Relaxed structures: BaMgZrSe4

Biaxial strain was applied to BaMgZrSe4 in the (001) plane. Positive strain is tensile. Indices refer to the conventional cell of the ordered crystal (P4/nbm). The atoms and the rest of the lattice relaxed, so that the only stress is the imposed one.

BaMgZrSe4 (P4/nbm), relaxed in BEEF-vdW (VASP):
{"group": "P4/nbm", "origin": 2, "cell": {"a": 8.372, "c": 6.694}, "sites": [["Ba", "2a", 0.25, 0.25, 0], ["Mg", "2d", 0.25, 0.75, 0.5], ["Se", "8m", 0.0824, 0.5824, 0.2396], ["Zr", "2c", 0.25, 0.75, 0]]}

BaMgZrSe4 (P4/nbm), relaxed in r2SCAN+SOC (our DFT code):
{"group": "P4/nbm", "origin": 2, "cell": {"a": 8.279, "c": 6.658}, "sites": [["Ba", "2a", 0.25, 0.25, 0], ["Mg", "2d", 0.25, 0.75, 0.5], ["Se", "8m", 0.082, 0.582, 0.2401], ["Zr", "2c", 0.25, 0.75, 0]]}

BaMgZrSe4 (P4/nbm), relaxed in HSE06 (our DFT code):
{"group": "P4/nbm", "origin": 2, "cell": {"a": 8.289, "c": 6.651}, "sites": [["Ba", "2a", 0.25, 0.25, 0], ["Mg", "2d", 0.25, 0.75, 0.5], ["Se", "8m", 0.0824, 0.5824, 0.2389], ["Zr", "2c", 0.25, 0.75, 0]]}

BaMgZrSe4 (P4/nbm), +0.8% biaxial strain in the (001) plane, relaxed in r2SCAN (our DFT code):
{"group": "P4/nbm", "origin": 2, "cell": {"a": 8.346, "c": 6.641}, "sites": [["Ba", "2a", 0.25, 0.25, 0], ["Mg", "2d", 0.25, 0.75, 0.5], ["Se", "8m", 0.0829, 0.5829, 0.2397], ["Zr", "2c", 0.25, 0.75, 0]]}

BaMgZrSe4 (P4/nbm), +0.8% biaxial strain in the (001) plane, relaxed in PBEsol (our DFT code):
{"group": "P4/nbm", "origin": 2, "cell": {"a": 8.181, "c": 6.566}, "sites": [["Ba", "2a", 0.25, 0.25, 0], ["Mg", "2d", 0.25, 0.75, 0.5], ["Se", "8m", 0.0788, 0.5788, 0.2386], ["Zr", "2c", 0.25, 0.75, 0]]}

BaMgZrSe4 (P4/nbm), +0.8% biaxial strain in the (001) plane, relaxed in HSE06 (our DFT code):
{"group": "P4/nbm", "origin": 2, "cell": {"a": 8.355, "c": 6.635}, "sites": [["Ba", "2a", 0.25, 0.25, 0], ["Mg", "2d", 0.25, 0.75, 0.5], ["Se", "8m", 0.0833, 0.5833, 0.2385], ["Zr", "2c", 0.25, 0.75, 0]]}

BaMgZrSe4 (P4/nbm), +1.6% biaxial strain in the (001) plane, relaxed in r2SCAN (our DFT code):
{"group": "P4/nbm", "origin": 2, "cell": {"a": 8.412, "c": 6.625}, "sites": [["Ba", "2a", 0.25, 0.25, 0], ["Mg", "2d", 0.25, 0.75, 0.5], ["Se", "8m", 0.0838, 0.5838, 0.2393], ["Zr", "2c", 0.25, 0.75, 0]]}

BaMgZrSe4 (P4/nbm), +1.6% biaxial strain in the (001) plane, relaxed in PBEsol (our DFT code):
{"group": "P4/nbm", "origin": 2, "cell": {"a": 8.246, "c": 6.548}, "sites": [["Ba", "2a", 0.25, 0.25, 0], ["Mg", "2d", 0.25, 0.75, 0.5], ["Se", "8m", 0.0797, 0.5797, 0.2381], ["Zr", "2c", 0.25, 0.75, 0]]}

BaMgZrSe4 (P4/nbm), +1.6% biaxial strain in the (001) plane, relaxed in HSE06 (our DFT code):
{"group": "P4/nbm", "origin": 2, "cell": {"a": 8.421, "c": 6.619}, "sites": [["Ba", "2a", 0.25, 0.25, 0], ["Mg", "2d", 0.25, 0.75, 0.5], ["Se", "8m", 0.0842, 0.5842, 0.2382], ["Zr", "2c", 0.25, 0.75, 0]]}

BaMgZrSe4 (P4/nbm), +2.4% biaxial strain in the (001) plane, relaxed in r2SCAN (our DFT code):
{"group": "P4/nbm", "origin": 2, "cell": {"a": 8.478, "c": 6.609}, "sites": [["Ba", "2a", 0.25, 0.25, 0], ["Mg", "2d", 0.25, 0.75, 0.5], ["Se", "8m", 0.0847, 0.5847, 0.239], ["Zr", "2c", 0.25, 0.75, 0]]}

BaMgZrSe4 (P4/nbm), +2.4% biaxial strain in the (001) plane, relaxed in PBEsol (our DFT code):
{"group": "P4/nbm", "origin": 2, "cell": {"a": 8.311, "c": 6.531}, "sites": [["Ba", "2a", 0.25, 0.25, 0], ["Mg", "2d", 0.25, 0.75, 0.5], ["Se", "8m", 0.0806, 0.5806, 0.2377], ["Zr", "2c", 0.25, 0.75, 0]]}

BaMgZrSe4 (P4/nbm), +2.4% biaxial strain in the (001) plane, relaxed in BEEF-vdW (VASP):
{"group": "P4/nbm", "origin": 2, "cell": {"a": 8.572, "c": 6.647}, "sites": [["Ba", "2a", 0.25, 0.25, 0], ["Mg", "2d", 0.25, 0.75, 0.5], ["Se", "8m", 0.0851, 0.5851, 0.2386], ["Zr", "2c", 0.25, 0.75, 0]]}

BaMgZrSe4 (P4/nbm), +2.4% biaxial strain in the (001) plane, relaxed in r2SCAN+SOC (our DFT code):
{"group": "P4/nbm", "origin": 2, "cell": {"a": 8.477, "c": 6.609}, "sites": [["Ba", "2a", 0.25, 0.25, 0], ["Mg", "2d", 0.25, 0.75, 0.5], ["Se", "8m", 0.0847, 0.5847, 0.239], ["Zr", "2c", 0.25, 0.75, 0]]}

BaMgZrSe4 (P4/nbm), +2.4% biaxial strain in the (001) plane, relaxed in HSE06 (our DFT code):
{"group": "P4/nbm", "origin": 2, "cell": {"a": 8.487, "c": 6.604}, "sites": [["Ba", "2a", 0.25, 0.25, 0], ["Mg", "2d", 0.25, 0.75, 0.5], ["Se", "8m", 0.0851, 0.5851, 0.2378], ["Zr", "2c", 0.25, 0.75, 0]]}

BaMgZrSe4 (P4/nbm), +2.4% biaxial strain in the (001) plane, other dimensions held, relaxed in r2SCAN (our DFT code):
{"group": "P4/nbm", "origin": 2, "cell": {"a": 8.478, "c": 6.658}, "sites": [["Ba", "2a", 0.25, 0.25, 0], ["Mg", "2d", 0.25, 0.75, 0.5], ["Se", "8m", 0.0851, 0.5851, 0.2384], ["Zr", "2c", 0.25, 0.75, 0]]}

BaMgZrSe4 (P4/nbm), +2.4% biaxial strain in the (001) plane, other dimensions held, relaxed in PBEsol (our DFT code):
{"group": "P4/nbm", "origin": 2, "cell": {"a": 8.311, "c": 6.584}, "sites": [["Ba", "2a", 0.25, 0.25, 0], ["Mg", "2d", 0.25, 0.75, 0.5], ["Se", "8m", 0.081, 0.581, 0.2371], ["Zr", "2c", 0.25, 0.75, 0]]}

BaMgZrSe4 (P4/nbm), +2.4% biaxial strain in the (001) plane, other dimensions held, relaxed in HSE06 (our DFT code):
{"group": "P4/nbm", "origin": 2, "cell": {"a": 8.487, "c": 6.651}, "sites": [["Ba", "2a", 0.25, 0.25, 0], ["Mg", "2d", 0.25, 0.75, 0.5], ["Se", "8m", 0.0855, 0.5855, 0.2373], ["Zr", "2c", 0.25, 0.75, 0]]}
